Relaxed structures from a DFT study of interstitial He at the 1/2⟨110⟩ edge dislocation in Ir (Fm-3m)

They can include metastable forms and reference structures, such as a clean host or a free molecule. Learned potentials proposed many of the starting structures, and made any amorphous part.

The defect in the dipole's cell (HeIr744), relaxed in PBEsol with the first 502 atoms held:
745
Lattice="42.242 0 0 0.0701 26.5451 2.3458 0 0 9.383" pbc="T T T"
Ir 19.674 1.133 0.743
Ir 2.668 1.22 0.73
Ir 16.853 1.278 0.72
Ir 5.489 1.352 0.706
Ir 8.315 1.439 0.677
Ir 11.181 1.449 0.669
Ir 14.026 1.4 0.69
Ir 28.224 7.383 0.734
Ir 30.926 7.353 0.733
Ir 33.63 7.372 0.733
Ir 36.332 7.435 0.734
Ir 25.526 7.457 0.736
Ir 39.026 7.532 0.736
Ir 22.84 7.565 0.741
Ir 41.702 7.654 0.747
Ir 25.286 0.861 0.784
Ir 22.484 0.992 0.763
Ir 20.177 7.7 0.76
Ir 2.107 7.796 0.775
Ir 17.555 7.863 0.803
Ir 4.707 7.96 0.83
Ir 7.276 8.044 0.896
Ir 9.841 8.022 0.949
Ir 12.414 8.031 0.931
Ir 14.977 8.009 0.867
Ir 6.8 3.602 1.431
Ir 9.733 3.622 1.377
Ir 12.665 3.618 1.392
Ir 26.747 3.003 1.547
Ir 23.969 3.109 1.533
Ir 21.181 3.238 1.515
Ir 40.616 3.198 1.523
Ir 1.162 3.329 1.503
Ir 18.383 3.382 1.49
Ir 3.962 3.468 1.474
Ir 15.565 3.534 1.456
Ir 26.924 9.634 1.507
Ir 29.598 9.582 1.502
Ir 32.273 9.576 1.502
Ir 34.949 9.616 1.505
Ir 24.257 9.728 1.515
Ir 37.622 9.698 1.511
Ir 40.283 9.813 1.522
Ir 0.686 9.95 1.541
Ir 21.604 9.854 1.529
Ir 21.813 16.566 1.547
Ir 18.97 10.005 1.554
Ir 3.313 10.1 1.57
Ir 5.931 10.223 1.606
Ir 13.737 10.248 1.623
Ir 16.351 10.158 1.589
Ir 8.541 10.271 1.633
Ir 11.137 10.272 1.638
Ir 19.172 16.71 1.567
Ir 3.149 16.787 1.577
Ir 16.514 16.827 1.579
Ir 5.818 16.881 1.584
Ir 8.494 16.936 1.588
Ir 11.169 16.945 1.59
Ir 13.844 16.908 1.586
Ir 8.284 5.759 2.011
Ir 11.192 5.761 1.983
Ir 14.15 5.728 2.069
Ir 17.116 5.632 2.23
Ir 5.264 5.703 2.182
Ir 30.916 5.138 2.314
Ir 25.435 5.249 2.306
Ir 28.178 5.171 2.312
Ir 33.652 5.159 2.313
Ir 36.393 5.227 2.308
Ir 39.138 5.327 2.3
Ir 22.684 5.359 2.296
Ir 41.892 5.447 2.288
Ir 19.923 5.49 2.277
Ir 2.424 5.579 2.26
Ir 25.635 11.898 2.285
Ir 22.99 12.017 2.301
Ir 41.544 12.115 2.315
Ir 20.355 12.164 2.323
Ir 1.937 12.261 2.339
Ir 23.235 18.714 2.306
Ir 20.597 18.867 2.339
Ir 21.048 25.434 2.341
Ir 4.221 25.648 2.309
Ir 18.241 25.573 2.321
Ir 7.017 25.749 2.291
Ir 15.44 25.696 2.301
Ir 9.823 25.798 2.282
Ir 12.638 25.779 2.285
Ir 17.726 12.317 2.352
Ir 4.569 12.395 2.368
Ir 15.094 12.433 2.383
Ir 7.204 12.476 2.398
Ir 9.835 12.503 2.415
Ir 12.462 12.49 2.409
Ir 17.926 18.993 2.353
Ir 4.428 19.056 2.357
Ir 7.128 19.131 2.358
Ir 15.235 19.091 2.356
Ir 9.832 19.166 2.358
Ir 12.534 19.152 2.358
Ir 23.864 25.29 2.364
Ir 6.901 1.404 3.036
Ir 12.611 1.437 3.022
Ir 9.741 1.451 3.015
Ir 23.885 0.924 3.119
Ir 21.08 1.062 3.099
Ir 1.263 1.153 3.086
Ir 18.266 1.205 3.077
Ir 4.078 1.289 3.065
Ir 15.44 1.345 3.052
Ir 26.874 7.415 3.08
Ir 29.575 7.362 3.079
Ir 32.278 7.357 3.079
Ir 34.981 7.399 3.079
Ir 24.181 7.507 3.083
Ir 37.68 7.48 3.08
Ir 21.505 7.63 3.094
Ir 40.367 7.59 3.086
Ir 0.788 7.722 3.104
Ir 18.86 7.777 3.123
Ir 3.413 7.877 3.145
Ir 24.372 14.179 3.08
Ir 21.742 14.33 3.109
Ir 19.109 14.479 3.132
Ir 3.196 14.561 3.144
Ir 16.465 14.604 3.149
Ir 19.435 21.139 3.143
Ir 2.979 21.211 3.135
Ir 5.723 21.307 3.128
Ir 13.938 21.339 3.125
Ir 16.682 21.254 3.132
Ir 8.463 21.368 3.123
Ir 11.2 21.38 3.123
Ir 16.264 7.949 3.179
Ir 5.994 8.019 3.209
Ir 13.695 8.034 3.247
Ir 5.849 14.661 3.157
Ir 8.505 14.715 3.168
Ir 11.159 14.723 3.171
Ir 13.813 14.687 3.163
Ir 22.2 21.005 3.166
Ir 8.557 8.041 3.273
Ir 11.129 8.018 3.297
Ir 8.262 3.624 3.741
Ir 11.193 3.619 3.722
Ir 19.783 3.308 3.849
Ir 2.56 3.398 3.836
Ir 5.374 3.54 3.803
Ir 16.979 3.456 3.82
Ir 14.134 3.597 3.773
Ir 28.261 9.602 3.85
Ir 30.936 9.573 3.847
Ir 33.611 9.59 3.849
Ir 25.36 3.052 3.886
Ir 22.576 3.172 3.871
Ir 42.009 3.262 3.859
Ir 25.59 9.676 3.856
Ir 36.286 9.652 3.853
Ir 22.928 9.787 3.867
Ir 38.954 9.752 3.861
Ir 20.285 9.927 3.886
Ir 41.608 9.879 3.876
Ir 2.001 10.024 3.9
Ir 17.659 10.085 3.916
Ir 4.623 10.17 3.934
Ir 23.126 16.487 3.878
Ir 20.495 16.641 3.904
Ir 4.482 16.838 3.927
Ir 17.845 16.773 3.92
Ir 7.156 16.914 3.933
Ir 9.832 16.946 3.935
Ir 12.507 16.933 3.934
Ir 15.18 16.873 3.929
Ir 20.944 23.258 3.926
Ir 18.154 23.39 3.906
Ir 4.286 23.459 3.897
Ir 7.058 23.548 3.886
Ir 15.374 23.501 3.892
Ir 9.83 23.593 3.882
Ir 12.601 23.575 3.884
Ir 15.043 10.213 3.953
Ir 7.238 10.257 3.968
Ir 9.84 10.274 3.984
Ir 12.435 10.265 3.979
Ir 9.744 5.763 4.33
Ir 6.777 5.737 4.43
Ir 12.648 5.752 4.35
Ir 15.676 5.691 4.517
Ir 24.061 5.301 4.647
Ir 37.765 5.274 4.65
Ir 21.305 5.423 4.634
Ir 40.514 5.385 4.641
Ir 1.031 5.513 4.623
Ir 3.833 5.646 4.58
Ir 18.526 5.561 4.604
Ir 26.962 11.855 4.624
Ir 24.311 11.953 4.638
Ir 5.619 25.703 4.646
Ir 14.04 25.745 4.637
Ir 8.418 25.781 4.63
Ir 11.232 25.798 4.628
Ir 29.547 5.148 4.66
Ir 32.284 5.142 4.66
Ir 26.807 5.205 4.655
Ir 35.022 5.188 4.657
Ir 21.671 12.089 4.657
Ir 0.62 12.187 4.672
Ir 19.04 12.241 4.683
Ir 3.253 12.332 4.699
Ir 5.886 12.443 4.729
Ir 16.41 12.382 4.713
Ir 13.778 12.468 4.744
Ir 21.922 18.794 4.672
Ir 19.265 18.933 4.693
Ir 3.081 19.006 4.701
Ir 16.582 19.046 4.701
Ir 5.777 19.098 4.703
Ir 13.885 19.127 4.703
Ir 8.48 19.154 4.704
Ir 11.183 19.165 4.704
Ir 22.454 25.363 4.698
Ir 19.644 25.504 4.677
Ir 2.823 25.587 4.665
Ir 16.84 25.638 4.656
Ir 8.52 12.495 4.755
Ir 11.148 12.501 4.761
Ir 19.675 1.132 5.434
Ir 2.668 1.22 5.422
Ir 16.853 1.279 5.411
Ir 5.489 1.353 5.398
Ir 8.315 1.439 5.369
Ir 11.181 1.449 5.36
Ir 14.027 1.4 5.381
Ir 28.224 7.383 5.425
Ir 30.926 7.353 5.424
Ir 33.63 7.372 5.425
Ir 36.332 7.435 5.425
Ir 25.526 7.457 5.427
Ir 39.026 7.532 5.428
Ir 22.84 7.565 5.433
Ir 41.702 7.653 5.439
Ir 23.057 14.252 5.441
Ir 25.286 0.861 5.475
Ir 22.484 0.992 5.455
Ir 20.177 7.7 5.451
Ir 2.107 7.796 5.467
Ir 17.555 7.863 5.494
Ir 4.706 7.96 5.521
Ir 20.427 14.406 5.467
Ir 1.874 14.498 5.481
Ir 17.789 14.546 5.487
Ir 4.521 14.617 5.497
Ir 7.177 14.694 5.509
Ir 9.832 14.725 5.517
Ir 12.485 14.711 5.514
Ir 15.139 14.652 5.502
Ir 20.814 21.075 5.497
Ir 18.057 21.2 5.483
Ir 4.352 21.263 5.477
Ir 7.094 21.343 5.471
Ir 15.309 21.3 5.474
Ir 9.832 21.38 5.468
Ir 12.568 21.366 5.469
Ir 7.276 8.044 5.588
Ir 9.841 8.022 5.641
Ir 12.414 8.031 5.622
Ir 14.977 8.009 5.559
Ir 15.564 3.534 6.148
Ir 6.8 3.602 6.122
Ir 9.733 3.622 6.068
Ir 12.665 3.618 6.084
Ir 26.747 3.003 6.238
Ir 23.969 3.109 6.225
Ir 21.181 3.238 6.207
Ir 40.616 3.198 6.214
Ir 1.162 3.329 6.194
Ir 18.384 3.381 6.181
Ir 3.962 3.468 6.166
Ir 26.924 9.634 6.198
Ir 29.598 9.582 6.194
Ir 32.273 9.576 6.193
Ir 34.949 9.616 6.197
Ir 24.257 9.728 6.206
Ir 37.622 9.698 6.203
Ir 40.283 9.813 6.213
Ir 0.686 9.95 6.232
Ir 21.604 9.854 6.221
Ir 18.97 10.005 6.245
Ir 21.813 16.566 6.238
Ir 2.897 23.403 6.249
Ir 16.763 23.449 6.244
Ir 5.673 23.508 6.236
Ir 13.988 23.544 6.232
Ir 8.444 23.577 6.229
Ir 11.215 23.592 6.228
Ir 3.313 10.1 6.262
Ir 5.931 10.223 6.298
Ir 13.737 10.248 6.314
Ir 16.351 10.158 6.28
Ir 8.541 10.271 6.324
Ir 11.137 10.272 6.33
Ir 19.172 16.71 6.259
Ir 3.149 16.787 6.269
Ir 16.514 16.827 6.271
Ir 5.818 16.881 6.276
Ir 8.494 16.936 6.28
Ir 11.169 16.945 6.281
Ir 13.844 16.908 6.277
Ir 22.343 23.187 6.283
Ir 19.548 23.326 6.261
Ir 8.284 5.759 6.702
Ir 11.192 5.761 6.675
Ir 14.15 5.728 6.76
Ir 17.116 5.632 6.922
Ir 5.264 5.703 6.873
Ir 30.916 5.138 7.006
Ir 25.435 5.249 6.998
Ir 28.178 5.17 7.004
Ir 33.652 5.159 7.005
Ir 36.393 5.227 7
Ir 39.138 5.327 6.992
Ir 22.684 5.359 6.987
Ir 41.892 5.447 6.98
Ir 19.923 5.49 6.968
Ir 2.424 5.579 6.952
Ir 25.635 11.898 6.976
Ir 22.99 12.017 6.993
Ir 41.544 12.115 7.006
Ir 20.355 12.164 7.015
Ir 1.936 12.261 7.031
Ir 17.726 12.317 7.043
Ir 23.235 18.714 6.997
Ir 20.597 18.867 7.031
Ir 17.926 18.993 7.044
Ir 4.428 19.056 7.048
Ir 7.128 19.131 7.049
Ir 15.235 19.091 7.048
Ir 9.832 19.166 7.05
Ir 12.534 19.152 7.049
Ir 21.048 25.434 7.033
Ir 4.221 25.648 7.001
Ir 18.241 25.573 7.013
Ir 7.017 25.749 6.983
Ir 15.441 25.696 6.992
Ir 9.823 25.798 6.973
Ir 12.638 25.779 6.977
Ir 4.569 12.395 7.059
Ir 15.094 12.433 7.075
Ir 7.204 12.476 7.089
Ir 9.835 12.503 7.106
Ir 12.462 12.49 7.101
Ir 23.864 25.29 7.055
Ir 15.44 1.345 7.743
Ir 6.901 1.405 7.728
Ir 12.611 1.437 7.714
Ir 9.741 1.451 7.706
Ir 23.885 0.924 7.811
Ir 21.08 1.062 7.791
Ir 1.264 1.153 7.778
Ir 18.266 1.205 7.769
Ir 4.078 1.289 7.756
Ir 26.874 7.415 7.772
Ir 29.575 7.362 7.77
Ir 32.278 7.357 7.77
Ir 34.981 7.399 7.771
Ir 24.181 7.507 7.775
Ir 37.68 7.48 7.772
Ir 21.505 7.63 7.786
Ir 40.367 7.59 7.777
Ir 0.788 7.722 7.796
Ir 18.86 7.777 7.815
Ir 3.413 7.877 7.837
Ir 24.372 14.179 7.771
Ir 21.742 14.33 7.801
Ir 19.109 14.479 7.824
Ir 3.196 14.561 7.835
Ir 16.465 14.604 7.841
Ir 5.849 14.661 7.849
Ir 19.435 21.139 7.835
Ir 2.979 21.211 7.827
Ir 5.723 21.307 7.819
Ir 13.938 21.339 7.817
Ir 16.682 21.254 7.824
Ir 8.463 21.368 7.815
Ir 11.2 21.38 7.814
Ir 16.264 7.949 7.87
Ir 5.994 8.019 7.9
Ir 13.695 8.034 7.938
Ir 8.505 14.715 7.86
Ir 11.159 14.723 7.863
Ir 13.813 14.687 7.855
Ir 22.2 21.005 7.857
Ir 8.558 8.041 7.964
Ir 11.129 8.018 7.988
Ir 8.262 3.625 8.433
Ir 11.194 3.619 8.413
Ir 19.783 3.308 8.541
Ir 2.56 3.398 8.527
Ir 5.374 3.54 8.494
Ir 16.979 3.456 8.511
Ir 14.134 3.597 8.465
Ir 28.261 9.602 8.542
Ir 30.935 9.573 8.539
Ir 33.611 9.59 8.54
Ir 25.59 9.676 8.547
Ir 36.286 9.652 8.545
Ir 25.359 3.052 8.578
Ir 22.576 3.172 8.562
Ir 42.009 3.262 8.551
Ir 22.928 9.787 8.558
Ir 38.954 9.752 8.553
Ir 20.285 9.927 8.577
Ir 41.608 9.879 8.567
Ir 2.001 10.024 8.591
Ir 17.659 10.085 8.608
Ir 4.623 10.17 8.625
Ir 15.043 10.213 8.644
Ir 23.126 16.487 8.569
Ir 20.495 16.641 8.596
Ir 4.482 16.838 8.619
Ir 17.845 16.773 8.612
Ir 7.156 16.914 8.624
Ir 9.832 16.946 8.627
Ir 12.507 16.933 8.625
Ir 15.18 16.873 8.62
Ir 20.944 23.258 8.617
Ir 18.154 23.39 8.598
Ir 4.286 23.459 8.588
Ir 7.058 23.548 8.577
Ir 15.374 23.501 8.583
Ir 9.83 23.593 8.574
Ir 12.601 23.575 8.575
Ir 7.238 10.257 8.659
Ir 9.84 10.274 8.675
Ir 12.435 10.265 8.671
Ir 9.744 5.764 9.022
Ir 12.648 5.752 9.041
Ir 6.776 5.737 9.122
Ir 15.676 5.691 9.209
Ir 26.807 5.205 9.347
Ir 35.022 5.188 9.348
Ir 24.061 5.301 9.339
Ir 37.765 5.274 9.342
Ir 21.305 5.423 9.326
Ir 40.515 5.385 9.332
Ir 1.031 5.513 9.315
Ir 3.833 5.646 9.271
Ir 18.526 5.561 9.295
Ir 26.962 11.855 9.315
Ir 24.311 11.953 9.33
Ir 21.671 12.089 9.349
Ir 16.84 25.638 9.348
Ir 5.619 25.703 9.337
Ir 14.04 25.745 9.329
Ir 8.418 25.781 9.322
Ir 11.232 25.798 9.319
Ir 29.547 5.148 9.351
Ir 32.284 5.142 9.352
Ir 0.62 12.187 9.363
Ir 19.04 12.241 9.374
Ir 3.253 12.332 9.39
Ir 5.886 12.443 9.421
Ir 16.41 12.382 9.404
Ir 8.52 12.495 9.446
Ir 13.777 12.468 9.436
Ir 21.922 18.794 9.363
Ir 19.265 18.933 9.385
Ir 3.081 19.006 9.393
Ir 16.582 19.046 9.392
Ir 5.777 19.098 9.395
Ir 13.885 19.127 9.395
Ir 8.48 19.154 9.395
Ir 11.183 19.165 9.395
Ir 22.454 25.363 9.389
Ir 19.644 25.504 9.369
Ir 2.823 25.587 9.356
Ir 11.148 12.501 9.452
Ir 23.057 14.252 10.132
Ir 20.427 14.406 10.159
Ir 1.874 14.498 10.172
Ir 17.789 14.546 10.179
Ir 4.521 14.617 10.188
Ir 7.177 14.694 10.201
Ir 9.832 14.725 10.209
Ir 12.485 14.711 10.206
Ir 15.139 14.652 10.194
Ir 20.814 21.075 10.189
Ir 18.057 21.2 10.175
Ir 4.352 21.263 10.168
Ir 7.094 21.343 10.162
Ir 15.309 21.3 10.166
Ir 9.832 21.38 10.16
Ir 12.568 21.366 10.161
Ir 2.897 23.403 10.941
Ir 16.763 23.449 10.936
Ir 5.673 23.508 10.928
Ir 13.988 23.544 10.924
Ir 8.444 23.577 10.92
Ir 11.215 23.592 10.92
Ir 22.343 23.187 10.975
Ir 19.548 23.326 10.952
Ir 42.108 1.092 0.746
Ir 30.892 0.711 0.803
Ir 33.704 0.716 0.777
Ir 28.074 0.776 0.8
Ir 36.494 0.822 0.762
Ir 39.308 0.963 0.756
Ir 35.057 2.973 1.539
Ir 37.829 3.077 1.528
Ir 29.654 16.234 1.476
Ir 32.251 16.234 1.473
Ir 27.049 16.285 1.495
Ir 34.849 16.278 1.497
Ir 24.435 16.41 1.521
Ir 37.471 16.381 1.517
Ir 40.098 16.523 1.543
Ir 29.517 2.941 1.553
Ir 32.291 2.915 1.55
Ir 0.493 16.662 1.563
Ir 28.387 18.464 2.221
Ir 30.942 18.451 2.201
Ir 33.501 18.493 2.227
Ir 28.288 11.82 2.276
Ir 30.943 11.789 2.272
Ir 33.599 11.805 2.277
Ir 36.253 11.877 2.286
Ir 38.903 11.982 2.298
Ir 25.824 18.548 2.267
Ir 36.068 18.54 2.256
Ir 38.676 18.684 2.309
Ir 41.319 18.819 2.333
Ir 1.742 18.947 2.35
Ir 35.246 25.079 2.34
Ir 38.074 25.266 2.346
Ir 40.875 25.402 2.332
Ir 1.431 25.528 2.323
Ir 29.479 25.095 2.417
Ir 32.297 25.059 2.434
Ir 26.664 25.172 2.396
Ir 29.634 14.016 3.039
Ir 32.261 14.009 3.035
Ir 32.308 0.686 3.14
Ir 26.676 0.817 3.139
Ir 35.097 0.766 3.12
Ir 37.899 0.889 3.102
Ir 40.707 1.026 3.097
Ir 27.002 14.067 3.058
Ir 34.893 14.055 3.058
Ir 37.529 14.156 3.081
Ir 40.162 14.288 3.102
Ir 0.555 14.428 3.123
Ir 37.066 20.829 3.098
Ir 39.796 20.969 3.11
Ir 0.257 21.096 3.126
Ir 29.474 0.742 3.156
Ir 24.998 20.868 3.224
Ir 27.901 20.783 3.376
Ir 30.793 20.72 3.521
Ir 33.678 20.743 3.638
Ir 30.956 16.228 3.823
Ir 33.546 16.238 3.829
Ir 28.352 16.251 3.829
Ir 36.159 16.32 3.847
Ir 30.912 2.915 3.894
Ir 33.674 2.939 3.892
Ir 28.133 2.969 3.898
Ir 36.442 3.022 3.88
Ir 39.22 3.136 3.869
Ir 25.742 16.339 3.853
Ir 38.78 16.457 3.876
Ir 41.411 16.595 3.9
Ir 1.819 16.726 3.917
Ir 35.372 22.865 3.869
Ir 38.201 23.096 3.92
Ir 40.992 23.227 3.908
Ir 1.519 23.346 3.902
Ir 26.525 22.982 3.996
Ir 23.731 23.116 3.954
Ir 29.407 22.907 4.052
Ir 32.232 22.891 4.112
Ir 29.615 11.796 4.618
Ir 32.271 11.792 4.618
Ir 34.927 11.835 4.627
Ir 37.579 11.923 4.636
Ir 29.664 18.443 4.554
Ir 27.107 18.492 4.588
Ir 32.233 18.531 4.554
Ir 34.783 18.466 4.575
Ir 24.534 18.628 4.635
Ir 37.356 18.621 4.625
Ir 40.224 12.048 4.652
Ir 39.99 18.758 4.665
Ir 0.406 18.886 4.688
Ir 33.829 25.04 4.7
Ir 25.259 25.229 4.725
Ir 36.638 25.179 4.689
Ir 39.481 25.336 4.682
Ir 42.277 25.465 4.673
Ir 28.071 25.125 4.752
Ir 30.886 25.076 4.791
Ir 39.306 0.962 5.446
Ir 42.108 1.092 5.437
Ir 28.318 14.034 5.393
Ir 30.944 13.994 5.382
Ir 33.576 14.026 5.391
Ir 25.686 14.117 5.415
Ir 36.212 14.096 5.415
Ir 38.846 14.218 5.436
Ir 35.72 20.76 5.423
Ir 30.91 0.685 5.484
Ir 33.701 0.712 5.482
Ir 28.074 0.773 5.497
Ir 36.501 0.825 5.457
Ir 41.479 14.358 5.458
Ir 23.591 20.934 5.533
Ir 38.436 20.909 5.451
Ir 41.143 21.036 5.467
Ir 1.629 21.155 5.475
Ir 26.445 20.819 5.632
Ir 29.356 20.736 5.798
Ir 32.257 20.775 5.946
Ir 29.529 2.929 6.239
Ir 32.291 2.916 6.239
Ir 35.056 2.971 6.231
Ir 37.832 3.079 6.221
Ir 29.654 16.234 6.168
Ir 32.24 16.215 6.163
Ir 27.048 16.286 6.185
Ir 34.852 16.269 6.18
Ir 24.435 16.409 6.212
Ir 37.467 16.389 6.205
Ir 40.093 16.527 6.234
Ir 0.141 23.287 6.249
Ir 0.492 16.662 6.254
Ir 33.998 22.835 6.28
Ir 25.128 23.045 6.318
Ir 36.805 23.03 6.269
Ir 39.612 23.164 6.253
Ir 27.962 22.931 6.359
Ir 30.773 22.887 6.458
Ir 33.486 18.412 6.919
Ir 28.388 18.456 6.913
Ir 30.948 18.493 6.888
Ir 28.288 11.82 6.968
Ir 30.942 11.787 6.963
Ir 33.599 11.806 6.967
Ir 36.254 11.875 6.976
Ir 38.903 11.982 6.99
Ir 25.824 18.548 6.958
Ir 36.047 18.563 6.957
Ir 38.672 18.687 6.991
Ir 41.317 18.822 7.022
Ir 1.742 18.946 7.04
Ir 38.08 25.266 7.029
Ir 40.881 25.403 7.024
Ir 1.432 25.529 7.015
Ir 32.414 24.988 7.066
Ir 29.474 25.091 7.123
Ir 35.233 25.109 7.05
Ir 26.668 25.169 7.084
Ir 29.634 14.015 7.732
Ir 32.26 14.003 7.73
Ir 27.002 14.068 7.749
Ir 34.895 14.053 7.748
Ir 34.376 20.67 7.74
Ir 29.501 0.715 7.829
Ir 32.302 0.692 7.829
Ir 26.671 0.82 7.832
Ir 35.097 0.753 7.808
Ir 37.903 0.893 7.799
Ir 40.708 1.027 7.788
Ir 37.53 14.157 7.771
Ir 40.164 14.281 7.792
Ir 0.556 14.427 7.815
Ir 37.113 20.837 7.753
Ir 39.807 20.969 7.802
Ir 0.273 21.096 7.817
Ir 25.009 20.87 7.921
Ir 27.863 20.773 8.057
Ir 30.778 20.773 8.183
Ir 30.952 16.232 8.512
Ir 33.546 16.238 8.52
Ir 25.742 16.34 8.544
Ir 28.353 16.252 8.523
Ir 36.167 16.308 8.534
Ir 30.907 2.917 8.588
Ir 33.672 2.935 8.581
Ir 28.142 2.957 8.582
Ir 36.441 3.02 8.571
Ir 39.223 3.139 8.562
Ir 38.786 16.452 8.565
Ir 41.414 16.592 8.589
Ir 1.82 16.726 8.608
Ir 23.732 23.115 8.645
Ir 38.221 23.096 8.599
Ir 41.005 23.226 8.595
Ir 1.522 23.348 8.595
Ir 32.587 22.681 8.668
Ir 35.36 22.94 8.678
Ir 26.531 22.988 8.686
Ir 29.322 22.905 8.752
Ir 29.667 18.467 9.239
Ir 32.236 18.504 9.232
Ir 29.616 11.797 9.311
Ir 32.271 11.794 9.31
Ir 34.927 11.834 9.318
Ir 37.579 11.925 9.329
Ir 40.224 12.047 9.344
Ir 34.788 18.446 9.277
Ir 27.108 18.491 9.281
Ir 24.535 18.628 9.327
Ir 37.381 18.599 9.315
Ir 39.999 18.751 9.358
Ir 0.408 18.887 9.38
Ir 30.956 25.004 9.42
Ir 33.795 25.014 9.425
Ir 25.256 25.23 9.417
Ir 36.677 25.185 9.383
Ir 39.482 25.336 9.373
Ir 42.278 25.467 9.366
Ir 28.061 25.131 9.452
Ir 28.317 14.032 10.084
Ir 30.948 14.007 10.073
Ir 33.578 14.023 10.083
Ir 25.686 14.117 10.107
Ir 36.21 14.097 10.107
Ir 38.845 14.223 10.129
Ir 41.479 14.356 10.149
Ir 35.919 20.694 10.069
Ir 38.48 20.894 10.14
Ir 23.582 20.932 10.222
Ir 41.168 21.032 10.152
Ir 1.642 21.156 10.168
Ir 26.448 20.821 10.334
He 34.126 20.722 10.377
Ir 29.337 20.765 10.49
Ir 32.041 20.701 10.587
Ir 39.615 23.16 10.945
Ir 0.134 23.287 10.942
Ir 25.125 23.044 11.009
Ir 36.835 23.006 10.956
Ir 27.949 22.943 11.074
Ir 30.843 22.914 11.078
Ir 33.659 22.918 11.146
